Relaxed point defects in Ba2Si3O8 (P21)

Each is one defect in a periodic cell, named by the atoms that it adds and removes. Nearby atoms may have rearranged, and its site needn't be the most stable one. Unless it was free, the lattice is the bulk crystal's, which may come from another functional.

One interstitial Cu atom (Ba16CuO64Si24, charge -1), loosely relaxed in r2SCAN:
105
Lattice="0 -9.3852 0 -12.4704 0 -0.0032 0.8555 0 -13.9656" pbc="T T T"
O -2.001 -7.246 -13.675
O -2.163 -2.346 -13.502
Ba -7.16 -7.233 -13.438
Ba -7.116 -2.652 -13.422
O 0.538 -7.049 -12.941
O 0.43 -2.314 -12.84
O -5.817 -0.264 -12.77
O -5.856 -5.056 -12.735
Si -0.959 -7.372 -12.464
Ba -10.609 -0.008 -12.464
Ba -10.663 -4.694 -12.419
Si -1.058 -2.613 -12.352
Cu -3.738 -2.749 -12.228
O -0.943 -8.907 -11.816
O -1.057 -4.172 -11.813
O -3.486 -5.358 -11.666
O -9.125 -7.256 -11.595
O -9.164 -2.47 -11.597
O -3.496 -0.022 -11.582
Si -5.137 -9.327 -11.372
Si -5.051 -4.43 -11.445
O -1.285 -6.558 -11.065
O -1.521 -1.8 -10.979
O -5.547 -7.803 -10.942
Si -2.087 -5.128 -10.904
O -6.307 -3.325 -10.842
Si -2.05 -0.245 -10.838
Si -9.024 -6.817 -10.081
Si -9.172 -2.088 -10.063
O -5.528 -0.849 -10.079
O -5.306 -5.362 -9.999
O -9.633 -5.302 -9.916
O -9.797 -0.582 -9.903
Si -5.863 -6.838 -9.656
Si -6.173 -2.299 -9.614
O -7.51 -6.828 -9.482
O -2.079 -4.716 -9.366
O -2.084 -9.274 -9.301
O -7.76 -2.018 -9.255
O -10.177 -2.973 -9.101
O -9.963 -7.619 -8.984
Si -10.136 -9.197 -8.481
Ba -0.534 -7.165 -8.478
Si -10.116 -4.536 -8.528
Ba -0.521 -2.549 -8.521
O -5.31 -7.31 -8.236
O -5.447 -2.652 -8.238
O -11.63 -4.871 -8.118
O -11.669 -0.073 -8.091
Ba -4.025 -4.836 -7.52
Ba -4.065 -0.194 -7.509
O -9.104 -4.727 -7.306
O -9.145 -0.104 -7.26
O -2.523 -7.04 -6.655
O -2.55 -2.406 -6.7
Ba -7.648 -7.17 -6.64
Ba -7.659 -2.474 -6.54
O -6.329 -4.953 -5.77
O -0.045 -2.548 -5.789
O -6.353 -0.222 -5.788
O -0.025 -7.222 -5.7
Si -1.56 -6.877 -5.393
Ba -11.101 -4.871 -5.403
Si -1.575 -2.207 -5.448
Ba -11.135 -0.191 -5.398
O -1.563 -0.63 -4.902
O -1.528 -5.324 -4.785
O -9.503 -7.023 -4.701
O -9.551 -2.362 -4.679
O -4.065 -9.382 -4.598
O -4.048 -4.702 -4.532
Si -5.685 -9.238 -4.406
Si -5.672 -4.56 -4.389
O -2.112 -2.951 -4.067
O -6.04 -7.684 -4.033
O -2.122 -7.671 -4.048
O -6.03 -2.996 -4.044
Si -2.597 -9.226 -3.895
Si -2.586 -4.5 -3.835
Si -9.49 -7.348 -3.155
Si -9.477 -2.662 -3.13
O -6.14 -5.343 -3.027
O -6.113 -0.65 -3.043
O -9.919 -8.909 -2.932
O -9.883 -4.225 -2.885
Si -6.456 -6.906 -2.657
Si -6.418 -2.217 -2.654
O -8.061 -7.079 -2.409
O -8.033 -2.376 -2.425
O -2.543 -0.241 -2.368
O -2.518 -4.833 -2.291
O -10.594 -6.545 -2.235
O -10.58 -1.862 -2.214
Ba -0.905 -7.008 -1.622
Si -10.49 -5.019 -1.562
Ba -0.945 -2.322 -1.557
Si -10.49 -0.318 -1.588
O -12.019 -9.34 -1.262
O -5.729 -7.297 -1.306
O -5.674 -2.605 -1.318
O -12.004 -4.617 -1.217
Ba -4.44 -0.135 -0.508
Ba -4.471 -5.021 -0.433
O -9.527 -4.945 -0.29
O -9.518 -0.197 -0.329

One interstitial Cu atom (Ba16CuO64Si24, atomic moments summing to 0.5 μB), loosely relaxed in r2SCAN:
105
Lattice="0 -9.3852 0 -12.4704 0 -0.0032 0.8555 0 -13.9656" pbc="T T T"
O -2.073 -2.48 -13.655
O -2.113 -7.168 -13.625
Ba -7.191 -7.282 -13.516
Ba -7.202 -2.554 -13.52
O -5.901 -5.015 -12.767
O 0.463 -2.32 -12.837
O 0.393 -6.939 -12.747
O -5.84 -0.264 -12.732
Ba -10.698 -9.379 -12.396
Si -1.129 -7.287 -12.369
Ba -10.661 -4.672 -12.411
Si -1.058 -2.617 -12.429
O -1.049 -4.154 -11.779
O -1.048 -8.816 -11.742
O -9.098 -7.277 -11.639
O -3.602 -4.715 -11.621
O -9.095 -2.56 -11.638
O -3.554 -0.062 -11.499
Si -5.229 -4.591 -11.4
Si -5.179 -9.281 -11.34
O -5.68 -3.044 -11.066
O -1.494 -1.778 -11.075
O -5.501 -7.712 -10.979
O -1.686 -6.48 -11.016
Si -2.166 -4.928 -10.864
Si -2.095 -0.285 -10.786
Si -9.038 -6.895 -10.108
Si -9.037 -2.201 -10.101
O -5.598 -5.36 -10.006
O -5.716 -0.656 -9.995
O -9.552 -5.354 -9.913
O -9.547 -0.657 -9.898
Si -5.942 -6.914 -9.623
Si -5.951 -2.243 -9.647
O -7.561 -7.048 -9.425
O -7.579 -2.378 -9.393
O -1.994 -9.281 -9.257
O -2.223 -4.531 -9.317
Cu -3.422 -2.777 -9.305
O -10.048 -7.7 -9.087
O -10.067 -3.012 -9.102
Si -10.038 -9.269 -8.52
Ba -0.448 -7.24 -8.544
Si -10.068 -4.58 -8.538
Ba -0.419 -2.487 -8.507
O -5.266 -7.279 -8.237
O -11.601 -4.891 -8.18
O -5.326 -2.708 -8.241
O -11.566 -0.189 -8.14
Ba -3.936 -0.155 -7.437
Ba -4.006 -4.997 -7.302
O -9.096 -4.789 -7.286
O -9.061 -0.089 -7.273
O -2.497 -7.164 -6.661
O -2.519 -2.444 -6.661
Ba -7.636 -7.199 -6.567
Ba -7.618 -2.49 -6.567
O 0.018 -7.234 -5.792
O -0.005 -2.554 -5.773
O -6.292 -0.24 -5.758
O -6.317 -4.95 -5.731
Si -1.511 -6.933 -5.42
Ba -11.089 -4.88 -5.413
Si -1.538 -2.236 -5.418
Ba -11.096 -0.202 -5.398
O -1.557 -5.354 -4.885
O -1.535 -0.667 -4.849
O -9.512 -7.052 -4.684
O -9.517 -2.352 -4.689
O -4.018 -9.359 -4.532
O -4.047 -4.711 -4.506
Si -5.642 -9.239 -4.369
Si -5.67 -4.556 -4.341
O -6.012 -7.679 -4.012
O -2.011 -7.693 -4.037
O -6.012 -2.994 -3.996
O -2.06 -3.007 -4.045
Si -2.556 -4.552 -3.85
Si -2.543 -9.23 -3.842
Si -9.482 -7.36 -3.134
Si -9.482 -2.657 -3.138
O -6.125 -5.344 -2.982
O -6.092 -0.643 -3.007
O -9.92 -8.915 -2.892
O -9.907 -4.217 -2.899
Si -6.427 -6.918 -2.623
Si -6.424 -2.201 -2.623
O -8.041 -7.098 -2.405
O -8.042 -2.368 -2.418
O -2.483 -4.932 -2.32
O -2.495 -0.215 -2.307
O -10.576 -6.552 -2.212
O -10.58 -1.858 -2.208
Si -10.487 -5.016 -1.563
Ba -0.915 -2.343 -1.568
Si -10.493 -0.325 -1.551
Ba -0.934 -7.03 -1.515
O -5.708 -7.302 -1.267
O -5.72 -2.585 -1.259
O -12.006 -9.331 -1.18
O -12.004 -4.649 -1.198
Ba -4.42 -4.888 -0.48
Ba -4.397 -0.199 -0.428
O -9.515 -4.916 -0.299
O -9.518 -0.226 -0.289

One interstitial Cu atom (Ba16CuO64Si24, charge +2, atomic moments summing to 1 μB), loosely relaxed in r2SCAN:
105
Lattice="0 -9.3852 0 -12.4704 0 -0.0032 0.8555 0 -13.9656" pbc="T T T"
O -1.976 -2.807 -13.765
O -2.083 -7.174 -13.643
Ba -7.181 -7.23 -13.513
Ba -7.166 -2.565 -13.497
O 0.408 -6.887 -12.776
O -5.735 -4.993 -12.686
O -5.831 -0.314 -12.726
O 0.333 -2.103 -12.541
Ba -10.644 -9.233 -12.44
Si -1.104 -7.239 -12.385
Ba -10.651 -4.645 -12.436
Si -1.183 -2.612 -12.408
O -1.024 -8.771 -11.714
O -9.123 -7.104 -11.613
O -9.078 -2.616 -11.562
O -3.627 -8.975 -11.523
O -0.977 -3.986 -11.462
Si -5.244 -9.193 -11.352
Si -5.149 -4.558 -11.283
O -3.509 -4.59 -11.303
O -2.059 -1.706 -11.33
O -5.871 -7.727 -10.981
O -1.631 -6.424 -11.02
O -5.625 -3.03 -10.948
Si -2.239 -0.141 -10.908
Si -2.061 -4.898 -10.646
Si -9.15 -6.775 -10.07
Si -9.032 -2.164 -10.056
O -5.461 -0.672 -9.979
O -5.592 -5.384 -9.939
O -9.687 -0.659 -9.912
O -9.811 -5.295 -9.842
Si -6.096 -6.901 -9.594
Si -5.94 -2.189 -9.585
O -7.565 -2.177 -9.359
Ba -0.1 -2.033 -9.388
O -7.705 -6.843 -9.316
O -2.043 -0.039 -9.332
O -10.139 -7.682 -9.12
O -1.966 -4.676 -9.05
O -10.021 -2.949 -8.978
Ba -0.492 -7.29 -8.572
Si -10.063 -9.218 -8.518
Si -10.205 -4.508 -8.449
O -5.39 -7.383 -8.257
O -5.289 -2.608 -8.206
O -11.796 -4.711 -8.138
O -11.586 -0.143 -8.096
Cu -0.975 -3.968 -7.463
Ba -4.007 -0.16 -7.473
Ba -4.208 -4.993 -7.418
O -9.063 -0.046 -7.3
O -9.273 -4.837 -7.205
O -2.468 -2.876 -6.778
O -2.523 -7.185 -6.72
Ba -7.638 -7.222 -6.497
Ba -7.669 -2.492 -6.514
O -0.087 -2.861 -6.042
O 0.019 -7.253 -5.892
O -6.336 -0.268 -5.751
O -6.378 -4.942 -5.719
Si -1.514 -7.001 -5.491
Si -1.56 -2.418 -5.508
Ba -11.07 -0.184 -5.41
Ba -11.015 -5.014 -5.228
O -1.58 -0.834 -5.079
O -1.553 -5.45 -4.889
O -9.548 -7.186 -4.68
O -9.612 -2.362 -4.652
O -4.051 -4.739 -4.569
O -4.005 -0.06 -4.649
Si -5.619 -9.277 -4.391
Si -5.673 -4.579 -4.345
O -1.922 -7.861 -4.137
O -2.004 -3.105 -4.089
Si -2.521 -9.371 -3.97
O -5.933 -7.71 -4.02
O -5.986 -3.017 -3.98
Si -2.573 -4.642 -3.88
Si -9.462 -7.443 -3.118
Si -9.476 -2.667 -3.102
O -6.096 -5.381 -2.985
O -6.014 -0.664 -3.004
O -9.917 -8.986 -2.859
O -9.827 -4.249 -2.864
Si -6.392 -6.958 -2.639
Si -6.4 -2.213 -2.615
O -8.007 -7.159 -2.447
O -2.509 -5.019 -2.355
O -8.023 -2.335 -2.439
O -2.473 -0.393 -2.447
O -10.534 -6.585 -2.213
O -10.562 -1.923 -2.115
Ba -0.914 -7.06 -1.576
Ba -0.892 -2.411 -1.566
Si -10.437 -5.054 -1.547
Si -10.489 -0.37 -1.508
O -5.697 -7.349 -1.271
O -12.011 -9.376 -1.164
O -11.959 -4.675 -1.201
O -5.725 -2.593 -1.235
Ba -4.426 -4.94 -0.475
Ba -4.406 -0.198 -0.496
O -9.478 -4.957 -0.271
O -9.515 -0.223 -0.249

One interstitial Ag atom (AgBa16O64Si24, charge +1), relaxed in r2SCAN:
105
Lattice="0 -9.3852 0 -12.4704 0 -0.0032 0.8555 0 -13.9656" pbc="T T T"
O -2.103 -7.266 -13.654
O -2.11 -2.547 -13.661
Ba -7.192 -7.27 -13.517
Ba -7.198 -2.558 -13.541
O 0.392 -6.974 -12.764
O 0.396 -2.317 -12.786
O -5.875 -4.966 -12.73
O -5.865 -0.304 -12.694
Ba -10.699 -9.379 -12.44
Si -1.12 -7.363 -12.397
Ba -10.681 -4.684 -12.432
Si -1.121 -2.674 -12.411
O -1.01 -8.9 -11.751
O -1.049 -4.22 -11.784
O -9.109 -2.522 -11.676
O -9.096 -7.303 -11.635
O -3.534 -0.059 -11.557
O -3.578 -4.737 -11.506
Si -5.193 -4.575 -11.362
Si -5.145 -9.294 -11.344
O -1.703 -6.575 -11.055
O -1.668 -1.885 -11.056
O -5.485 -7.733 -10.971
O -5.565 -3.026 -10.976
Si -2.117 -5.013 -10.821
Si -2.097 -0.325 -10.824
Si -9.052 -6.919 -10.109
Si -9.082 -2.153 -10.145
O -5.647 -5.387 -9.995
O -9.529 -5.357 -9.928
O -5.524 -0.673 -9.935
O -9.606 -0.627 -9.908
Si -5.942 -6.97 -9.611
Si -5.97 -2.209 -9.622
O -7.57 -7.094 -9.414
O -7.602 -2.263 -9.444
O -2.04 -4.696 -9.272
O -2.063 -0.017 -9.273
O -10.096 -3.008 -9.168
O -10.079 -7.68 -9.074
Ba -0.5 -7.237 -8.563
Si -10.078 -4.561 -8.583
Si -10.093 -9.252 -8.52
Ba -0.499 -2.52 -8.543
O -5.274 -7.286 -8.216
Ag -6.989 -4.596 -8.235
O -5.378 -2.724 -8.238
O -11.569 -4.905 -8.142
O -11.609 -0.19 -8.133
O -9.03 -4.719 -7.361
Ba -3.917 -0.128 -7.393
Ba -3.807 -4.844 -7.33
O -9.093 -0.072 -7.283
O -2.515 -7.181 -6.673
O -2.528 -2.43 -6.673
Ba -7.608 -7.287 -6.469
Ba -7.694 -2.227 -6.412
O 0 -7.202 -5.804
O -6.331 -4.932 -5.798
O -0.018 -2.566 -5.8
O -6.273 -0.177 -5.732
Si -1.532 -6.926 -5.433
Ba -11.106 -4.876 -5.409
Si -1.541 -2.237 -5.425
Ba -11.185 -0.169 -5.387
O -1.608 -5.342 -4.92
O -1.528 -0.665 -4.863
O -9.528 -7.053 -4.698
O -9.581 -2.314 -4.664
O -4.002 -9.368 -4.525
O -4.075 -4.663 -4.53
Si -5.7 -4.533 -4.395
Si -5.612 -9.214 -4.331
O -2.066 -3 -4.051
O -5.976 -7.66 -3.984
O -2.005 -7.692 -4.045
O -6.064 -2.97 -4.049
Si -2.586 -4.54 -3.859
Si -2.524 -9.231 -3.84
Si -9.494 -7.362 -3.146
Si -9.508 -2.648 -3.118
O -6.168 -5.313 -3.036
O -6.086 -0.645 -3
O -9.929 -8.92 -2.907
O -9.916 -4.214 -2.903
Si -6.44 -6.875 -2.622
Si -6.434 -2.21 -2.641
O -8.05 -7.096 -2.426
O -8.052 -2.356 -2.431
O -2.515 -4.94 -2.336
O -2.482 -0.218 -2.309
O -10.585 -6.551 -2.226
O -10.584 -1.863 -2.163
Si -10.491 -5.021 -1.569
Ba -0.926 -2.342 -1.556
Si -10.495 -0.312 -1.552
Ba -0.929 -7.034 -1.536
O -5.732 -7.244 -1.256
O -5.725 -2.617 -1.288
O -12.01 -9.325 -1.184
O -12.004 -4.645 -1.191
Ba -4.406 -4.894 -0.452
Ba -4.405 -0.201 -0.463
O -9.506 -4.925 -0.312
O -9.503 -0.195 -0.303

One interstitial Ag atom (AgBa16O64Si24, charge +3), loosely relaxed in r2SCAN:
105
Lattice="0 -9.3852 0 -12.4704 0 -0.0032 0.8555 0 -13.9656" pbc="T T T"
O -2.122 -7.265 -13.722
O -2.143 -2.633 -13.709
Ba -7.207 -7.246 -13.502
Ba -7.185 -2.61 -13.504
O 0.376 -7.03 -12.815
O 0.333 -2.329 -12.767
O -5.934 -5.008 -12.711
O -5.878 -0.259 -12.741
Si -1.144 -7.416 -12.466
Ba -10.693 -4.726 -12.438
Si -1.189 -2.713 -12.428
Ba -10.743 -0.049 -12.429
O -1.058 -8.968 -11.865
O -1.086 -4.237 -11.743
O -9.164 -7.374 -11.561
O -9.099 -2.715 -11.618
O -3.594 -9.345 -11.503
O -3.625 -4.818 -11.537
Si -5.221 -9.251 -11.357
Si -5.239 -4.617 -11.344
O -1.716 -6.648 -11.116
O -1.815 -1.906 -11.119
O -5.636 -7.707 -10.979
O -5.526 -3.038 -10.999
Si -2.173 -5.106 -10.869
Si -2.139 -0.32 -10.868
Si -9.026 -2.316 -10.105
Si -9.105 -6.972 -10.042
O -5.701 -5.364 -9.96
O -5.633 -0.671 -9.991
O -9.563 -0.75 -9.93
O -9.702 -5.471 -9.838
Si -6.024 -6.93 -9.596
Si -5.936 -2.236 -9.638
O -7.558 -2.4 -9.4
O -7.641 -7.09 -9.335
O -2.091 -4.859 -9.301
O -1.966 -0.03 -9.315
O -10.059 -3.064 -9.062
O -10.078 -7.848 -8.963
Ba -0.641 -2.708 -8.79
Ba -0.577 -7.178 -8.578
Si -10.029 -0.029 -8.561
Si -10.107 -4.624 -8.477
O -5.231 -2.599 -8.263
O -5.315 -7.309 -8.231
O -11.64 -4.879 -8.074
O -11.499 -0.52 -7.984
Ba -4.01 -4.893 -7.487
Ba -3.967 -0.136 -7.48
O -9.095 -4.82 -7.251
O -9.14 -0.461 -7.244
O -2.335 -2.505 -6.794
O -2.583 -7.079 -6.689
Ba -7.366 -2.678 -6.571
Ba -7.605 -7.171 -6.488
Ag -10.67 -1.52 -6.44
O -0.054 -7.204 -5.898
O 0.154 -2.434 -5.777
O -6.367 -0.262 -5.778
O -6.237 -5.022 -5.718
Si -1.576 -6.87 -5.479
Si -1.464 -2.159 -5.521
Ba -11.104 -5.02 -5.404
O -1.627 -0.601 -5.024
O -1.479 -5.34 -4.864
O -9.601 -2.352 -4.915
O -3.914 -4.517 -4.679
O -4.08 -9.236 -4.631
O -9.567 -7.143 -4.646
Si -5.707 -9.231 -4.4
Si -5.518 -4.554 -4.381
Ba -11.69 -8.957 -4.319
O -1.946 -7.705 -4.082
O -1.836 -2.951 -4.138
O -6.158 -7.703 -4.013
O -6.007 -3.031 -4.044
Si -2.62 -9.205 -3.934
Si -2.478 -4.445 -3.914
Si -9.564 -2.565 -3.295
Si -9.346 -7.206 -3.07
O -5.743 -5.378 -2.998
O -10.015 -4.088 -2.98
O -6.026 -0.678 -3.036
O -8.104 -2.28 -2.681
Si -6.462 -2.216 -2.698
O -9.497 -8.762 -2.599
Si -6.363 -6.847 -2.631
O -7.978 -6.613 -2.462
O -10.636 -1.636 -2.502
O -2.505 -4.763 -2.37
O -2.524 -0.27 -2.431
O -10.596 -6.451 -2.309
Si -10.528 -4.926 -1.616
O -11.914 -9.112 -1.455
Ba -1.013 -6.867 -1.511
Ba -0.979 -2.333 -1.528
Si -10.401 -0.272 -1.538
O -5.773 -7.359 -1.262
O -5.879 -2.644 -1.295
O -12.041 -4.572 -1.229
Ba -4.469 -4.883 -0.468
Ba -4.468 -0.228 -0.477
O -9.537 -4.849 -0.371
O -9.645 -0.49 -0.171

One interstitial Ag atom (AgBa16O64Si24, charge -1), loosely relaxed in r2SCAN:
105
Lattice="0 -9.3852 0 -12.4704 0 -0.0032 0.8555 0 -13.9656" pbc="T T T"
O -2.07 -7.258 -13.68
O -2.113 -2.515 -13.696
Ba -7.15 -2.542 -13.521
Ba -7.202 -7.143 -13.419
O -5.598 -4.916 -12.926
O 0.418 -6.938 -12.814
O 0.373 -2.278 -12.829
O -5.843 -0.262 -12.705
Ba -10.726 -4.626 -12.463
Si -1.086 -7.327 -12.419
Si -1.139 -2.634 -12.433
Ba -10.677 -0.023 -12.437
O -0.979 -8.856 -11.754
O -1.034 -4.161 -11.78
O -9.212 -2.316 -11.745
O -3.527 -9.301 -11.573
O -3.537 -4.705 -11.584
O -9.13 -7.511 -11.514
Si -5.215 -4.577 -11.392
Si -5.153 -9.228 -11.343
O -1.651 -6.531 -11.08
Ag -7.793 -4.667 -11.086
O -1.7 -1.821 -11.1
O -5.587 -7.697 -10.961
O -5.367 -2.967 -10.965
Si -2.13 -4.977 -10.845
Si -2.102 -0.256 -10.845
Si -9.064 -2.147 -10.173
Si -9.075 -6.958 -10.036
O -5.469 -0.637 -9.952
O -9.934 -5.547 -9.894
O -5.298 -5.405 -9.916
O -9.67 -0.665 -9.845
Si -5.934 -6.881 -9.579
Si -5.911 -2.188 -9.639
O -7.555 -2.168 -9.524
O -2.063 -9.351 -9.291
O -7.571 -6.972 -9.342
O -2.051 -4.671 -9.292
O -10.044 -3.079 -9.227
O -9.971 -7.747 -8.881
Ba -0.45 -7.197 -8.567
Si -10.16 -4.596 -8.555
Ba -0.534 -2.494 -8.558
Si -10.09 -9.329 -8.431
O -5.31 -7.327 -8.189
O -5.34 -2.596 -8.218
O -11.678 -4.776 -8.069
O -11.636 -0.196 -8.075
Ba -3.975 -4.841 -7.452
O -9.107 -4.803 -7.37
Ba -3.984 -0.131 -7.425
O -9.113 -0.242 -7.198
O -2.497 -7.123 -6.719
O -2.527 -2.398 -6.699
Ba -7.659 -7.206 -6.577
Ba -7.626 -2.506 -6.606
O 0.004 -7.228 -5.798
O -6.34 -4.954 -5.753
O -0.029 -2.532 -5.77
O -6.323 -0.233 -5.767
Si -1.529 -6.902 -5.467
Ba -11.104 -4.868 -5.429
Si -1.561 -2.205 -5.44
Ba -11.127 -0.205 -5.377
O -1.545 -5.321 -4.933
O -1.564 -0.638 -4.866
O -9.516 -7.021 -4.693
O -9.511 -2.368 -4.714
O -4.043 -4.715 -4.559
O -4.054 -9.339 -4.544
Si -5.68 -9.227 -4.379
Si -5.664 -4.564 -4.379
O -2.061 -7.653 -4.085
O -2.1 -2.977 -4.076
O -6.058 -7.678 -4.006
O -5.992 -2.995 -4.027
Si -2.574 -9.192 -3.87
Si -2.558 -4.539 -3.899
Si -9.471 -2.668 -3.164
Si -9.485 -7.334 -3.145
O -6.105 -5.337 -3.005
O -6.119 -0.648 -3.027
O -9.892 -8.901 -2.918
O -9.916 -4.221 -2.93
Si -6.413 -2.216 -2.651
Si -6.445 -6.894 -2.618
O -8.062 -7.036 -2.398
O -2.457 -4.925 -2.374
O -8.028 -2.406 -2.441
O -2.512 -0.169 -2.334
O -10.611 -6.547 -2.239
O -10.56 -1.85 -2.243
Ba -0.922 -7.04 -1.571
Si -10.511 -5.008 -1.598
Ba -0.939 -2.312 -1.585
Si -10.47 -0.316 -1.584
O -5.724 -7.299 -1.272
O -5.693 -2.576 -1.291
O -11.995 -9.336 -1.246
O -12.023 -4.612 -1.242
Ba -4.349 -4.878 -0.464
Ba -4.44 -0.176 -0.464
O -9.532 -4.911 -0.345
O -9.498 -0.21 -0.324

One interstitial Ag atom (AgBa16O64Si24, atomic moments summing to 0.6 μB), loosely relaxed in r2SCAN:
105
Lattice="0 -9.3852 0 -12.4704 0 -0.0032 0.8555 0 -13.9656" pbc="T T T"
O -2.083 -7.242 -13.672
O -2.107 -2.551 -13.686
Ba -7.173 -2.464 -13.604
Ba -7.213 -7.23 -13.491
O 0.419 -6.975 -12.816
O -5.72 -4.928 -12.772
O 0.38 -2.256 -12.816
O -5.861 -0.255 -12.711
Ba -10.792 -4.649 -12.495
Si -1.091 -7.341 -12.422
Si -1.129 -2.632 -12.424
Ba -10.691 -0.011 -12.433
O -1 -8.871 -11.762
O -0.983 -4.153 -11.75
O -9.145 -2.44 -11.704
O -3.545 -9.322 -11.568
O -9.121 -7.44 -11.553
O -3.47 -4.694 -11.594
Si -5.082 -4.544 -11.36
Si -5.167 -9.226 -11.348
Ag -7.844 -4.612 -11.28
O -1.623 -6.534 -11.073
O -1.711 -1.832 -11.094
O -5.582 -7.686 -10.975
O -5.414 -2.982 -10.958
Si -2.065 -4.98 -10.826
Si -2.115 -0.268 -10.841
Si -9.084 -6.944 -10.055
Si -9.066 -2.156 -10.141
O -5.414 -5.359 -9.962
O -5.523 -0.635 -9.965
O -9.822 -5.475 -9.914
O -9.633 -0.651 -9.885
Si -5.943 -6.875 -9.599
Si -5.92 -2.185 -9.617
O -7.56 -2.257 -9.499
O -7.576 -6.916 -9.392
O -2.074 -9.358 -9.289
O -2.057 -4.675 -9.278
O -10.055 -3.049 -9.182
O -9.999 -7.733 -8.938
Ba -0.538 -2.51 -8.551
Si -10.081 -9.317 -8.466
Ba -0.477 -7.214 -8.547
Si -10.141 -4.586 -8.544
O -5.304 -7.296 -8.215
O -5.319 -2.588 -8.214
O -11.662 -4.818 -8.102
O -11.621 -0.203 -8.115
O -9.102 -4.794 -7.351
Ba -3.964 -4.834 -7.423
Ba -3.977 -0.126 -7.414
O -9.095 -0.211 -7.24
O -2.507 -7.117 -6.7
O -2.532 -2.411 -6.691
Ba -7.657 -7.19 -6.568
Ba -7.629 -2.503 -6.572
O -0.003 -7.237 -5.798
O -6.33 -4.951 -5.755
O -0.03 -2.538 -5.784
O -6.323 -0.228 -5.761
Si -1.531 -6.907 -5.45
Ba -11.104 -4.871 -5.418
Si -1.56 -2.215 -5.437
Ba -11.118 -0.208 -5.391
O -1.536 -5.333 -4.897
O -1.557 -0.646 -4.869
O -9.522 -7.022 -4.695
O -9.535 -2.369 -4.713
O -4.038 -4.718 -4.554
O -4.046 -9.347 -4.547
Si -5.67 -9.227 -4.375
Si -5.659 -4.566 -4.377
O -2.053 -7.667 -4.07
O -2.088 -2.985 -4.066
O -6.042 -7.676 -4.002
O -5.986 -2.996 -4.026
Si -2.567 -9.206 -3.869
Si -2.559 -4.541 -3.88
Si -9.48 -2.666 -3.164
Si -9.49 -7.336 -3.148
O -6.103 -5.334 -2.999
O -6.099 -0.646 -3.017
O -9.907 -8.901 -2.919
O -9.906 -4.221 -2.91
Si -6.412 -2.212 -2.657
Si -6.445 -6.895 -2.621
O -8.032 -2.383 -2.457
O -8.061 -7.049 -2.405
O -2.481 -4.917 -2.349
O -2.501 -0.188 -2.333
O -10.599 -6.548 -2.222
O -10.562 -1.853 -2.227
Ba -0.92 -7.031 -1.573
Si -10.497 -5.01 -1.578
Ba -0.931 -2.328 -1.581
Si -10.482 -0.314 -1.585
O -5.74 -7.292 -1.26
O -5.722 -2.581 -1.281
O -11.999 -9.334 -1.217
O -12.013 -4.62 -1.223
Ba -4.392 -4.891 -0.485
Ba -4.411 -0.177 -0.466
O -9.521 -4.913 -0.317
O -9.502 -0.201 -0.326

One interstitial Ag atom (AgBa16O64Si24, charge +2, atomic moments summing to 0.9 μB), relaxed in r2SCAN:
105
Lattice="0 -9.3852 0 -12.4704 0 -0.0032 0.8555 0 -13.9656" pbc="T T T"
O -2.113 -2.535 -13.666
O -2.087 -7.282 -13.649
Ba -7.177 -7.279 -13.522
Ba -7.186 -2.562 -13.545
O 0.396 -6.978 -12.763
O -5.857 -4.985 -12.77
O 0.387 -2.333 -12.782
O -5.861 -0.297 -12.663
Si -1.112 -7.379 -12.383
Ba -10.684 -4.687 -12.434
Si -1.136 -2.684 -12.407
Ba -10.691 -0.015 -12.407
O -1.085 -4.237 -11.805
O -0.986 -8.912 -11.739
O -9.102 -2.542 -11.652
O -9.078 -7.326 -11.648
O -3.516 -0.031 -11.556
O -3.607 -4.781 -11.445
Si -5.223 -4.596 -11.381
Si -5.125 -9.284 -11.322
O -1.678 -1.895 -11.054
O -1.7 -6.593 -11.049
O -5.575 -3.024 -11.047
O -5.486 -7.736 -10.926
Si -2.121 -5.033 -10.812
Si -2.087 -0.329 -10.82
Si -9.052 -6.946 -10.121
Si -9.056 -2.171 -10.123
O -9.513 -5.372 -9.955
O -5.787 -5.36 -10.03
O -5.466 -0.705 -9.913
O -9.573 -0.648 -9.877
Si -5.939 -2.24 -9.671
Si -5.978 -6.944 -9.596
O -7.596 -7.138 -9.38
O -7.565 -2.302 -9.43
O -1.991 -4.714 -9.266
O -2.05 -0.026 -9.268
O -10.115 -7.694 -9.112
O -10.035 -3.027 -9.114
Ba -0.478 -7.251 -8.574
Si -10.031 -4.597 -8.598
Si -10.101 -9.249 -8.518
Ba -0.48 -2.519 -8.546
O -5.344 -2.847 -8.311
O -5.28 -7.192 -8.199
O -11.507 -4.925 -8.105
Ag -6.919 -4.467 -8.067
O -11.611 -0.209 -8.131
O -8.95 -4.824 -7.4
Ba -3.907 -0.076 -7.391
Ba -3.729 -4.879 -7.317
O -9.11 -0.028 -7.266
O -2.5 -7.213 -6.673
O -2.534 -2.405 -6.682
Ba -7.618 -7.297 -6.465
Ba -7.756 -2.107 -6.376
O -6.333 -4.898 -5.851
O 0.004 -7.178 -5.8
O -0.032 -2.569 -5.801
O -6.254 -0.159 -5.74
Si -1.531 -6.924 -5.43
Ba -11.126 -4.878 -5.381
Si -1.553 -2.228 -5.427
Ba -11.211 -0.154 -5.38
O -1.651 -5.332 -4.952
O -1.528 -0.659 -4.858
O -9.537 -7.055 -4.694
O -9.611 -2.322 -4.667
O -3.997 -9.345 -4.51
O -4.106 -4.642 -4.518
Si -5.728 -4.496 -4.422
Si -5.605 -9.188 -4.332
O -2.085 -2.993 -4.058
O -6.111 -2.938 -4.093
O -1.986 -7.684 -4.036
O -5.985 -7.636 -4.003
Si -2.606 -4.532 -3.866
Si -2.516 -9.219 -3.832
Si -9.502 -7.369 -3.143
O -6.243 -5.289 -3.093
Si -9.521 -2.645 -3.118
O -6.098 -0.622 -3.012
O -9.946 -8.925 -2.905
O -9.906 -4.216 -2.899
Si -6.452 -2.188 -2.665
Si -6.456 -6.852 -2.641
O -8.057 -7.116 -2.421
O -8.069 -2.325 -2.44
O -2.505 -4.941 -2.347
O -2.464 -0.204 -2.3
O -10.594 -6.551 -2.23
O -10.609 -1.869 -2.17
Si -10.488 -5.025 -1.573
Ba -0.935 -2.348 -1.558
Si -10.501 -0.324 -1.553
Ba -0.93 -7.036 -1.533
O -5.718 -7.198 -1.285
O -5.723 -2.617 -1.331
O -12.01 -9.326 -1.163
O -12 -4.64 -1.191
Ba -4.405 -4.885 -0.452
Ba -4.419 -0.191 -0.471
O -9.515 -4.931 -0.307
O -9.51 -0.217 -0.302
